Relaxed point defects in FeCo2Ge4 (C2/m)

Each is one defect in a periodic cell, named by the atoms that it adds and removes. Nearby atoms may have rearranged, and its site needn't be the most stable one. Unless it was free, the lattice is the bulk crystal's, which may come from another functional.

One interstitial H atom (Co4Fe2Ge8H, net moment 1 μB), relaxed in r2SCAN with the lattice free:
15
Lattice="0.0001 6.2897 0.0007 -2.5187 0.0008 5.5267 6.0083 -4.7173 -0.0321" pbc="T T T"
Ge 3.822 -1.604 0.7
Ge 3.832 1.699 0.696
Co 2.297 3.186 1.648
Ge 0.452 4.759 1.613
Co 2.363 0.052 1.659
Ge 0.423 1.627 1.661
H 3.768 0.054 2.246
Ge 3.14 -3.101 3.748
Co 1.229 -1.564 3.749
Co 1.239 1.663 3.761
Ge 2.964 0.054 3.924
Ge -0.294 0.049 4.642
Ge -0.355 3.196 4.611
Fe 3.5 -1.56 5.457
Fe -2.479 0.084 5.506
